Relaxed structures: P6/mmm TiB2(0001) on I41/a CaMoO4(001)

10 cells of TiB2(0001) on 3 of CaMoO4(001), with [1-100] along [100]; the film is strained by +3.3% and −0.6% in the plane and −0.1% along its normal. The learned potential PET-MAD placed the film on the substrate, for up to three pairs of terminations. DFT then relaxed up to 6 Å on each side of the interface, with the rest of the substrate held and the rest of the film rigid, and the same atoms of each slab alone.

The interface (80 B, 21 Ca, 21 Mo, 84 O and 40 Ti atoms), relaxed in r2SCAN+rVV10:
246
Lattice="5.2092 0 0 0 15.6275 0 0 0 44.8" pbc="T T F"
O 4.327 1.164 6.683
O 0.876 4.057 6.681
O 4.327 6.373 6.683
O 0.876 9.266 6.681
O 4.327 11.582 6.683
O 0.876 14.475 6.681
Mo 5.205 0.004 7.656
Ca 2.602 2.605 7.71
Mo 5.205 5.213 7.656
Ca 2.602 7.814 7.71
Mo 5.205 10.422 7.656
Ca 2.602 13.023 7.71
O 1.283 0.893 8.56
O 3.923 4.317 8.559
O 1.283 6.103 8.56
O 3.923 9.527 8.559
O 1.283 11.312 8.56
O 3.923 14.736 8.559
O 3.955 1.758 9.495
O 1.255 3.451 9.498
O 3.955 6.967 9.495
O 1.255 8.66 9.498
O 3.955 12.176 9.495
O 1.255 13.869 9.498
Ca 2.603 0 10.433
Mo 0 2.604 10.438
Ca 2.603 5.21 10.433
Mo 0 7.814 10.438
Ca 2.603 10.419 10.433
Mo 0 13.023 10.438
O 0.802 1.357 11.409
O 4.406 3.852 11.409
O 0.802 6.566 11.409
O 4.406 9.061 11.409
O 0.802 11.775 11.409
O 4.406 14.27 11.409
O 3.404 1.343 12.319
O 1.805 3.866 12.319
O 3.404 6.552 12.319
O 1.805 9.076 12.319
O 3.404 11.761 12.319
O 1.805 14.285 12.319
Ca 0 0 13.286
Mo 2.605 2.605 13.286
Ca 0 5.209 13.286
Mo 2.605 7.814 13.286
Ca 0 10.418 13.286
Mo 2.605 13.023 13.286
O 1.343 1.805 14.255
O 3.866 3.404 14.255
O 1.343 7.015 14.255
O 3.866 8.613 14.255
O 1.343 12.224 14.255
O 3.866 13.822 14.255
O 3.866 0.799 15.145
O 1.343 4.41 15.145
O 3.866 6.008 15.145
O 1.343 9.619 15.145
O 3.866 11.217 15.145
O 1.343 14.828 15.145
Mo 2.605 0 16.113
Ca 0 2.605 16.113
Mo 2.605 5.209 16.113
Ca 0 7.814 16.113
Mo 2.605 10.418 16.113
Ca 0 13.023 16.113
O 1.805 1.262 17.081
O 3.404 3.947 17.081
O 1.805 6.471 17.081
O 3.404 9.157 17.081
O 1.805 11.68 17.081
O 3.404 14.366 17.081
O 4.41 1.262 17.971
O 0.799 3.947 17.971
O 4.41 6.471 17.971
O 0.799 9.157 17.971
O 4.41 11.68 17.971
O 0.799 14.366 17.971
Mo 0 0 18.939
Ca 2.605 2.605 18.939
Mo 0 5.209 18.939
Ca 2.605 7.814 18.939
Mo 0 10.418 18.939
Ca 2.605 13.023 18.939
O 1.262 0.799 19.907
O 3.947 4.41 19.907
O 1.262 6.008 19.907
O 3.947 9.619 19.907
O 1.262 11.217 19.907
O 3.947 14.828 19.907
O 1.304 13.88 20.701
O 3.874 1.814 20.878
O 3.974 7.047 20.875
O 1.234 8.579 20.856
O 3.9 12.211 20.87
O 1.099 3.437 21.027
Ca 2.599 5.217 21.675
Ca 2.566 10.311 21.708
Mo 0.066 13.046 21.653
Ca 2.736 15.615 21.739
Mo 0.039 7.758 21.889
Mo 4.974 2.716 21.981
O 0.915 11.782 22.571
O 0.816 6.374 22.708
O 4.559 14.246 22.726
O 4.252 9.013 22.853
O 3.704 3.809 23.072
O 3.416 1.352 23.589
O 0.944 2.725 23.599
O 1.7 9.048 23.617
O 3.467 6.534 23.682
O 1.993 14.472 23.745
Ca 0.247 0.383 24.095
Ca 5.178 4.935 24.337
Ca 0.141 10.541 24.284
Mo 3.072 8.08 24.423
Mo 2.653 2.679 24.606
O 3.196 11.375 24.901
Mo 2.338 13.075 24.867
O 0.535 12.532 25.246
O 1.619 1.371 25.849
O 4.303 3.075 25.824
O 1.733 4.494 25.804
O 4.329 9.042 25.764
O 1.664 7.548 25.863
O 4.361 15.566 25.998
Ti 3.369 10.856 26.863
Ti 3.411 1.488 27.013
Ti 0.808 3.043 27.043
Ti 3.358 7.738 27.049
Ti 3.419 14.096 27.029
Ti 0.802 0.028 27.129
Ti 3.403 4.51 27.097
Ti 0.94 6.092 27.08
Ti 0.757 9.103 27.06
Ti 0.836 12.463 27.09
B 5.136 10.829 28.547
B 2.558 3.023 28.629
B 5.166 4.58 28.625
B 2.567 6.139 28.63
B 4.309 6.137 28.611
B 5.155 7.695 28.618
B 2.547 9.272 28.583
B 4.284 9.275 28.646
B 1.682 10.832 28.563
B 2.553 12.415 28.602
B 4.278 12.411 28.569
B 1.697 13.986 28.634
B 5.155 13.995 28.621
B 2.567 15.552 28.641
B 1.701 1.481 28.702
B 5.156 1.479 28.653
B 4.299 3.026 28.691
B 1.697 4.572 28.691
B 1.691 7.703 28.696
B 4.303 15.545 28.732
Ti 3.434 4.593 30.243
Ti 0.817 6.146 30.248
Ti 3.43 7.713 30.246
Ti 0.818 9.284 30.232
Ti 3.421 10.847 30.223
Ti 0.814 12.395 30.216
Ti 3.424 13.96 30.244
Ti 3.43 1.471 30.272
Ti 0.825 3.033 30.26
Ti 0.825 15.54 30.258
B 1.692 1.465 31.839
B 5.16 1.466 31.84
B 2.556 3.029 31.84
B 4.296 3.028 31.839
B 1.692 4.59 31.839
B 5.16 4.591 31.84
B 2.556 6.154 31.84
B 4.296 6.153 31.839
B 1.692 7.716 31.839
B 5.16 7.717 31.84
B 2.556 9.28 31.84
B 4.296 9.279 31.839
B 1.692 10.842 31.839
B 5.16 10.842 31.84
B 2.556 12.405 31.84
B 4.296 12.404 31.839
B 1.692 13.967 31.839
B 5.16 13.968 31.84
B 2.556 15.531 31.84
B 4.296 15.53 31.839
Ti 3.426 1.465 33.448
Ti 0.821 3.028 33.448
Ti 3.426 4.591 33.448
Ti 0.821 6.153 33.448
Ti 3.426 7.716 33.448
Ti 0.821 9.279 33.448
Ti 3.426 10.842 33.448
Ti 0.821 12.404 33.448
Ti 3.426 13.967 33.448
Ti 0.821 15.53 33.448
B 1.691 1.465 35.046
B 5.16 1.465 35.046
B 2.556 3.028 35.046
B 4.295 3.027 35.046
B 1.691 4.59 35.046
B 5.16 4.59 35.046
B 2.556 6.153 35.046
B 4.295 6.153 35.046
B 1.691 7.716 35.046
B 5.16 7.716 35.046
B 2.556 9.279 35.046
B 4.295 9.279 35.046
B 1.691 10.841 35.046
B 5.16 10.841 35.046
B 2.556 12.404 35.046
B 4.295 12.404 35.046
B 1.691 13.967 35.046
B 5.16 13.967 35.046
B 2.556 15.53 35.046
B 4.295 15.53 35.046
Ti 3.424 1.463 36.678
Ti 0.82 3.026 36.678
Ti 3.424 4.588 36.678
Ti 0.82 6.151 36.678
Ti 3.424 7.714 36.678
Ti 0.82 9.277 36.678
Ti 3.424 10.839 36.678
Ti 0.82 12.402 36.678
Ti 3.424 13.965 36.678
Ti 0.82 15.528 36.678
B 1.685 1.462 38.15
B 5.162 1.464 38.151
B 2.557 3.027 38.151
B 4.289 3.025 38.15
B 1.685 4.588 38.15
B 5.162 4.59 38.151
B 2.557 6.153 38.151
B 4.289 6.151 38.15
B 1.685 7.713 38.15
B 5.162 7.715 38.151
B 2.557 9.278 38.151
B 4.289 9.276 38.15
B 1.685 10.839 38.15
B 5.162 10.841 38.151
B 2.557 12.404 38.151
B 4.289 12.402 38.15
B 1.685 13.965 38.15
B 5.162 13.966 38.151
B 2.557 15.529 38.151
B 4.289 15.527 38.15

The strained slab of P6/mmm TiB2(0001) alone (80 B and 40 Ti atoms), relaxed in r2SCAN+rVV10:
120
Lattice="5.2092 0 0 0 15.6275 0 0 0 25.6" pbc="T T F"
Ti 3.424 1.334 7.302
Ti 0.819 2.897 7.302
Ti 3.424 4.46 7.302
Ti 0.819 6.023 7.302
Ti 3.424 7.585 7.302
Ti 0.819 9.148 7.302
Ti 3.424 10.711 7.302
Ti 0.819 12.274 7.302
Ti 3.424 13.836 7.302
Ti 0.819 15.399 7.302
B 1.69 1.334 8.817
B 5.158 1.334 8.817
B 2.553 2.897 8.817
B 4.295 2.897 8.817
B 1.69 4.46 8.817
B 5.158 4.46 8.817
B 2.553 6.023 8.817
B 4.295 6.023 8.817
B 1.69 7.585 8.817
B 5.158 7.585 8.817
B 2.553 9.148 8.817
B 4.295 9.148 8.817
B 1.69 10.711 8.817
B 5.158 10.711 8.817
B 2.553 12.274 8.817
B 4.295 12.274 8.817
B 1.69 13.836 8.817
B 5.158 13.836 8.817
B 2.553 15.399 8.817
B 4.295 15.399 8.817
Ti 3.424 1.334 10.43
Ti 0.819 2.897 10.43
Ti 3.424 4.46 10.43
Ti 0.819 6.023 10.43
Ti 3.424 7.585 10.43
Ti 0.819 9.148 10.43
Ti 3.424 10.711 10.43
Ti 0.819 12.274 10.43
Ti 3.424 13.836 10.43
Ti 0.819 15.399 10.43
B 1.69 1.334 12.027
B 5.158 1.335 12.027
B 2.554 2.897 12.027
B 4.294 2.897 12.027
B 1.69 4.459 12.027
B 5.158 4.46 12.027
B 2.554 6.023 12.027
B 4.294 6.022 12.027
B 1.69 7.585 12.027
B 5.158 7.586 12.027
B 2.554 9.148 12.027
B 4.294 9.148 12.027
B 1.69 10.71 12.027
B 5.158 10.711 12.027
B 2.554 12.274 12.027
B 4.294 12.273 12.027
B 1.69 13.836 12.027
B 5.158 13.837 12.027
B 2.554 15.4 12.027
B 4.294 15.399 12.027
Ti 3.424 1.334 13.635
Ti 0.82 2.897 13.635
Ti 3.424 4.46 13.635
Ti 0.82 6.022 13.635
Ti 3.424 7.585 13.635
Ti 0.82 9.148 13.635
Ti 3.424 10.711 13.635
Ti 0.82 12.273 13.635
Ti 3.424 13.836 13.635
Ti 0.82 15.399 13.635
B 1.689 1.334 15.233
B 5.159 1.334 15.233
B 2.554 2.897 15.233
B 4.293 2.896 15.233
B 1.689 4.459 15.233
B 5.159 4.459 15.233
B 2.554 6.022 15.233
B 4.293 6.022 15.233
B 1.689 7.585 15.233
B 5.159 7.585 15.233
B 2.554 9.148 15.233
B 4.293 9.147 15.233
B 1.689 10.71 15.233
B 5.159 10.71 15.233
B 2.554 12.273 15.233
B 4.293 12.273 15.233
B 1.689 13.836 15.233
B 5.159 13.836 15.233
B 2.554 15.399 15.233
B 4.293 15.398 15.233
Ti 3.422 1.332 16.865
Ti 0.818 2.894 16.865
Ti 3.422 4.457 16.865
Ti 0.818 6.02 16.865
Ti 3.422 7.583 16.865
Ti 0.818 9.146 16.865
Ti 3.422 10.708 16.865
Ti 0.818 12.271 16.865
Ti 3.422 13.834 16.865
Ti 0.818 15.397 16.865
B 1.683 1.331 18.338
B 5.16 1.333 18.339
B 2.555 2.896 18.339
B 4.287 2.894 18.338
B 1.683 4.457 18.338
B 5.16 4.459 18.339
B 2.555 6.022 18.339
B 4.287 6.02 18.338
B 1.683 7.582 18.338
B 5.16 7.584 18.339
B 2.555 9.147 18.339
B 4.287 9.145 18.338
B 1.683 10.708 18.338
B 5.16 10.71 18.339
B 2.555 12.273 18.339
B 4.287 12.271 18.338
B 1.683 13.833 18.338
B 5.16 13.835 18.339
B 2.555 15.398 18.339
B 4.287 15.396 18.338
